Relaxed structures: F-43m CuCl(110) on R3c BiAlO3(11-20)

2 cells of CuCl(110) on 1 of BiAlO3(11-20), with [001] along [1-10-1]; the film is strained by +1.4% and +0.4% in the plane and −1.2% along its normal. The learned potential PET-MAD placed the film on the substrate, for up to three pairs of terminations. DFT then relaxed up to 6 Å on each side of the interface, with the rest of the substrate held and the rest of the film rigid, and the same atoms of each slab alone.

The interface (14 Al, 14 Bi, 24 Cl, 24 Cu and 42 O atoms), relaxed in r2SCAN+rVV10:
118
Lattice="5.3878 0 0 0.0728 7.5934 0 0 0 56" pbc="T T F"
O 2.088 2.393 7.468
O 1.519 5.845 7.649
O 3.318 0.109 8.323
Bi 0.89 3.89 8.258
Bi 0.171 0.002 8.707
Al 3.016 1.836 8.854
Al 2.897 6.042 8.904
O 2.832 4.226 9.17
O 4.528 1.928 9.848
O 4.516 6.167 9.971
O 1.822 1.906 10.222
O 1.698 6.447 10.177
O 0.555 4.067 11.166
Al 0.255 2.152 11.338
Al 0.34 5.932 11.422
Bi 2.764 3.925 11.47
Bi 2.682 0.223 11.607
O 0.401 0.295 11.773
O 4.4 2.397 12.714
O 1.914 5.855 12.661
O 1.726 2.326 12.813
O 4.619 5.865 12.94
O 3.153 0.262 13.915
Bi 0.063 0.044 14.129
Al 3.023 2.116 14.129
Bi 0.099 3.841 14.129
Al 3.06 5.913 14.129
O 3.189 4.058 14.343
O 4.582 2.068 15.317
O 1.712 6.168 15.402
O 4.406 6.168 15.531
O 1.888 2.068 15.616
O 0.495 4.058 16.59
Bi 2.757 0.044 16.804
Al 0.329 2.116 16.804
Bi 2.793 3.841 16.804
Al 0.366 5.913 16.804
O 0.459 0.262 17.018
O 1.925 5.865 17.993
O 4.37 2.372 18.078
O 1.676 2.372 18.207
O 4.619 5.865 18.291
O 3.153 0.262 19.266
Bi 0.063 0.044 19.48
Al 3.023 2.116 19.48
Bi 0.099 3.841 19.48
Al 3.06 5.913 19.48
O 3.189 4.058 19.694
O 4.531 2.069 20.743
O 1.702 6.163 20.719
O 1.821 2.072 20.886
O 4.405 6.174 20.919
O 0.484 4.075 21.931
Bi 2.745 3.923 22.037
Bi 2.724 0.146 22.105
Al 0.319 2.113 22.218
Al 0.349 5.961 22.221
O 0.517 0.258 22.394
O 1.971 5.765 23.241
O 1.789 2.425 23.396
O 4.569 2.292 23.718
O 4.71 5.82 23.825
O 2.921 0.243 24.52
Al 2.995 2.199 24.687
Al 3.057 5.866 24.667
Bi 0.158 4.013 24.922
O 3.356 4.04 25.091
Bi 0.723 0.249 25.236
O 1.783 2.011 26.028
O 1.789 6.04 25.961
Cl 4.962 0.26 27.725
Cl 5.217 4.063 27.739
Cu 1.969 5.835 27.805
Cu 1.958 2.225 27.855
Cu 3.116 0.211 28.973
Cu 3.475 4.029 29.096
Cl 2.342 2.178 29.947
Cl 2.338 5.894 29.91
Cl 4.888 0.243 31.411
Cl 4.929 4.039 31.409
Cu 0.628 2.121 31.869
Cu 0.629 5.935 31.924
Cu 3.643 0.215 33.36
Cl 2.345 2.13 33.363
Cu 3.68 4.011 33.36
Cl 2.381 5.926 33.363
Cl 5.021 0.231 35.224
Cu 0.967 2.113 35.221
Cl 5.057 4.028 35.224
Cu 1.004 5.91 35.221
Cu 3.643 0.215 37.083
Cl 2.345 2.13 37.086
Cu 3.68 4.011 37.083
Cl 2.381 5.926 37.086
Cl 5.021 0.231 38.948
Cu 0.967 2.113 38.944
Cl 5.057 4.028 38.948
Cu 1.004 5.91 38.944
Cu 3.643 0.215 40.806
Cl 2.345 2.13 40.809
Cu 3.68 4.011 40.806
Cl 2.381 5.926 40.809
Cl 5.021 0.231 42.671
Cu 0.967 2.113 42.668
Cl 5.057 4.028 42.671
Cu 1.004 5.91 42.668
Cl 2.549 2.128 44.343
Cl 2.585 5.925 44.343
Cu 3.778 0.221 44.88
Cu 3.815 4.017 44.88
Cl 0.091 0.209 46.36
Cl 0.128 4.006 46.36
Cu 1.806 2.084 46.458
Cu 1.842 5.881 46.458
Cu 3.428 0.187 47.406
Cu 3.465 3.983 47.406
Cl 2.712 2.097 48.472
Cl 2.749 5.894 48.472

The strained slab of F-43m CuCl(110) alone (24 Cl and 24 Cu atoms), relaxed in r2SCAN+rVV10:
48
Lattice="5.3878 0 0 0.0728 7.5934 0 0 0 34.56" pbc="T T F"
Cl 0.015 0.319 6.82
Cl 0.061 4.103 6.822
Cu 0.798 2.198 7.886
Cu 0.821 5.997 7.862
Cu 4.547 0.348 8.848
Cu 4.561 4.167 8.844
Cl 2.831 2.235 8.941
Cl 2.859 6.029 8.936
Cu 1.127 2.116 10.416
Cu 1.143 5.915 10.395
Cl 5.236 0.259 10.967
Cl 5.272 4.054 10.96
Cu 3.644 0.242 12.627
Cl 2.346 2.156 12.63
Cu 3.681 4.038 12.627
Cl 2.382 5.953 12.63
Cl 5.022 0.258 14.492
Cu 0.968 2.14 14.489
Cl 5.058 4.055 14.492
Cu 1.005 5.937 14.489
Cu 3.644 0.242 16.35
Cl 2.346 2.156 16.354
Cu 3.681 4.038 16.35
Cl 2.382 5.953 16.354
Cl 5.022 0.258 18.215
Cu 0.968 2.14 18.212
Cl 5.058 4.055 18.215
Cu 1.005 5.937 18.212
Cu 3.644 0.242 20.074
Cl 2.346 2.156 20.077
Cu 3.681 4.038 20.074
Cl 2.382 5.953 20.077
Cl 5.022 0.258 21.938
Cu 0.968 2.14 21.935
Cl 5.058 4.055 21.938
Cu 1.005 5.937 21.935
Cl 2.55 2.155 23.611
Cl 2.586 5.952 23.611
Cu 3.779 0.248 24.148
Cu 3.816 4.044 24.148
Cl 0.092 0.236 25.627
Cl 0.129 4.033 25.627
Cu 1.807 2.111 25.725
Cu 1.843 5.908 25.725
Cu 3.429 0.214 26.673
Cu 3.466 4.01 26.673
Cl 2.713 2.124 27.74
Cl 2.75 5.921 27.74

The interface (14 Al, 14 Bi, 24 Cl, 24 Cu and 42 O atoms), relaxed in r2SCAN+rVV10:
118
Lattice="5.3878 0 0 0.0728 7.5934 0 0 0 56" pbc="T T F"
O 4.176 2.322 7.571
O 4.414 5.783 7.734
Bi 5.238 3.905 8.468
Bi 5.234 0.099 8.645
O 3.051 0.223 8.634
Al 3.12 2.039 9.033
Al 3.126 5.962 9.072
O 3.176 4.07 9.178
O 4.565 1.868 10.112
O 1.669 6.189 10.091
O 1.837 2.037 10.288
O 4.433 6.305 10.298
O 0.485 4.061 11.299
Al 0.309 2.127 11.508
Al 0.368 5.93 11.513
Bi 2.72 0.138 11.601
Bi 2.724 3.9 11.598
O 0.496 0.266 11.845
O 1.932 5.84 12.72
O 4.388 2.368 12.832
O 1.702 2.361 12.918
O 4.619 5.865 13.027
O 3.153 0.262 14.002
Bi 0.063 0.044 14.216
Al 3.023 2.116 14.216
Bi 0.099 3.841 14.216
Al 3.06 5.913 14.216
O 3.189 4.058 14.43
O 4.582 2.068 15.404
O 1.712 6.168 15.489
O 4.406 6.168 15.618
O 1.888 2.068 15.703
O 0.495 4.058 16.678
Bi 2.757 0.044 16.892
Al 0.329 2.116 16.892
Bi 2.793 3.841 16.892
Al 0.366 5.913 16.892
O 0.459 0.262 17.105
O 1.925 5.865 18.08
O 4.37 2.372 18.165
O 1.676 2.372 18.294
O 4.619 5.865 18.378
O 3.153 0.262 19.353
Bi 0.063 0.044 19.567
Al 3.023 2.116 19.567
Bi 0.099 3.841 19.567
Al 3.06 5.913 19.567
O 3.189 4.058 19.781
O 4.612 2.061 20.725
O 1.766 6.118 20.898
O 4.442 6.159 20.935
O 1.923 2.067 21.088
O 0.51 4.056 21.994
Bi 2.694 0.104 22.239
Bi 2.739 3.952 22.189
Al 0.321 2.11 22.252
Al 0.339 5.944 22.265
O 0.472 0.26 22.417
O 4.353 2.408 23.447
O 1.825 5.845 23.541
O 1.597 2.364 23.712
O 4.568 5.75 23.659
O 3.08 0.277 24.641
Al 3.074 2.169 24.718
Al 3.137 5.874 24.779
Bi 5.378 3.926 24.94
O 3.127 4.038 25.061
Bi 5.28 0.127 25.275
O 4.392 2.022 26.038
O 4.201 6.181 26.24
Cu 5.085 5.101 27.538
Cl 1.381 7.472 27.651
Cu 4.244 2.224 27.881
Cl 1.286 3.617 27.864
Cu 2.834 0.423 29.174
Cu 2.976 4.114 29.26
Cl 4.144 6.007 29.585
Cl 4.075 2.152 29.997
Cl 1.515 0.229 31.362
Cl 1.542 4.169 31.39
Cu 0.169 6.018 31.408
Cu 0.586 2.2 31.864
Cu 2.835 0.349 33.285
Cl 4.17 2.231 33.288
Cu 2.872 4.146 33.285
Cl 4.206 6.027 33.288
Cl 1.458 0.333 35.15
Cu 0.159 2.247 35.147
Cl 1.494 4.129 35.15
Cu 0.196 6.044 35.147
Cu 2.835 0.349 37.008
Cl 4.17 2.231 37.011
Cu 2.872 4.146 37.008
Cl 4.206 6.027 37.011
Cl 1.458 0.333 38.873
Cu 0.159 2.247 38.87
Cl 1.494 4.129 38.873
Cu 0.196 6.044 38.87
Cu 2.835 0.349 40.731
Cl 4.17 2.231 40.735
Cu 2.872 4.146 40.731
Cl 4.206 6.027 40.735
Cl 1.458 0.333 42.596
Cu 0.159 2.247 42.593
Cl 1.494 4.129 42.596
Cu 0.196 6.044 42.593
Cl 3.966 2.232 44.269
Cl 4.002 6.029 44.269
Cu 2.7 0.343 44.806
Cu 2.736 4.14 44.806
Cl 0.999 0.354 46.285
Cl 1.036 4.151 46.285
Cu 4.709 2.276 46.383
Cu 4.745 6.073 46.383
Cu 3.05 0.377 47.331
Cu 3.087 4.174 47.331
Cl 3.802 2.263 48.398
Cl 3.839 6.06 48.398

The interface (14 Al, 14 Bi, 24 Cl, 24 Cu and 42 O atoms), relaxed in r2SCAN+rVV10:
118
Lattice="5.3878 0 0 0.0728 7.5934 0 0 0 56" pbc="T T F"
O 4.513 5.861 7.612
O 1.227 2.212 7.767
Bi 5.332 0.047 8.514
O 3.182 0.384 8.484
Bi 0.197 3.829 8.732
Al 2.711 2.104 8.806
O 3.005 3.985 8.827
Al 3.206 5.832 8.852
O 4.566 2.132 9.846
O 1.723 6.189 9.892
O 4.385 6.183 10.21
O 1.884 2.035 10.393
O 0.515 4.073 11.159
Bi 2.764 0.033 11.406
Al 0.294 2.102 11.397
Al 0.363 5.932 11.408
Bi 2.787 3.825 11.477
O 0.445 0.254 11.656
O 1.926 5.852 12.587
O 4.35 2.374 12.675
O 1.647 2.416 12.873
O 4.619 5.865 12.912
O 3.153 0.262 13.887
Bi 0.063 0.044 14.101
Al 3.023 2.116 14.101
Bi 0.099 3.841 14.101
Al 3.06 5.913 14.101
O 3.189 4.058 14.315
O 4.582 2.068 15.289
O 1.712 6.168 15.374
O 4.406 6.168 15.503
O 1.888 2.068 15.588
O 0.495 4.058 16.563
Bi 2.757 0.044 16.776
Al 0.329 2.116 16.776
Bi 2.793 3.841 16.776
Al 0.366 5.913 16.776
O 0.459 0.262 16.99
O 4.37 2.372 18.05
O 1.925 5.865 17.965
O 1.676 2.372 18.179
O 4.619 5.865 18.264
O 3.153 0.262 19.238
Bi 0.063 0.044 19.452
Al 3.023 2.116 19.452
Bi 0.099 3.841 19.452
Al 3.06 5.913 19.452
O 3.189 4.058 19.666
O 4.601 2.044 20.62
O 1.677 6.218 20.671
O 4.398 6.178 20.899
O 1.891 2.059 20.985
O 0.445 4.055 21.895
Bi 2.775 0.07 22.069
Bi 2.817 3.829 22.129
Al 0.299 2.141 22.171
Al 0.351 5.908 22.175
O 0.528 0.275 22.452
O 1.962 5.793 23.131
O 4.258 2.265 23.273
O 1.587 2.489 23.704
O 4.646 5.99 23.802
O 2.738 0.262 24.615
Al 2.921 5.862 24.633
Al 3.146 2.117 24.659
Bi 0.449 0.087 24.891
O 3.283 4.107 24.975
Bi 0.118 3.89 25.165
O 1.45 5.912 25.712
O 4.376 2.013 25.966
Cl 1.416 0.586 27.768
Cu 3.992 1.896 27.764
Cl 1.198 3.802 27.821
Cu 1.624 5.976 27.878
Cu 5.265 7.435 29.145
Cl 3.779 5.742 29.306
Cu 4.964 3.729 29.409
Cl 3.802 1.833 29.893
Cu 2.482 5.744 31.185
Cl 1.014 3.936 31.344
Cl 1.025 7.545 31.329
Cu 2 1.925 31.566
Cu 4.967 0.039 33.192
Cl 3.669 1.954 33.196
Cu 5.003 3.836 33.192
Cl 3.705 5.75 33.196
Cl 0.956 0.056 35.057
Cu 2.291 1.937 35.054
Cl 0.993 3.852 35.057
Cu 2.328 5.734 35.054
Cu 4.967 0.039 36.916
Cl 3.669 1.954 36.919
Cu 5.003 3.836 36.916
Cl 3.705 5.75 36.919
Cl 0.956 0.056 38.78
Cu 2.291 1.937 38.777
Cl 0.993 3.852 38.78
Cu 2.328 5.734 38.777
Cu 4.967 0.039 40.639
Cl 3.669 1.954 40.642
Cu 5.003 3.836 40.639
Cl 3.705 5.75 40.642
Cl 0.956 0.056 42.504
Cu 2.291 1.937 42.5
Cl 0.993 3.852 42.504
Cu 2.328 5.734 42.5
Cl 3.873 1.953 44.176
Cl 3.909 5.749 44.176
Cu 5.102 0.045 44.713
Cu 5.138 3.842 44.713
Cl 1.415 0.034 46.192
Cl 1.452 3.831 46.192
Cu 3.129 1.909 46.29
Cu 3.166 5.705 46.29
Cu 4.752 0.011 47.239
Cu 4.788 3.808 47.239
Cl 4.036 1.922 48.305
Cl 4.072 5.718 48.305
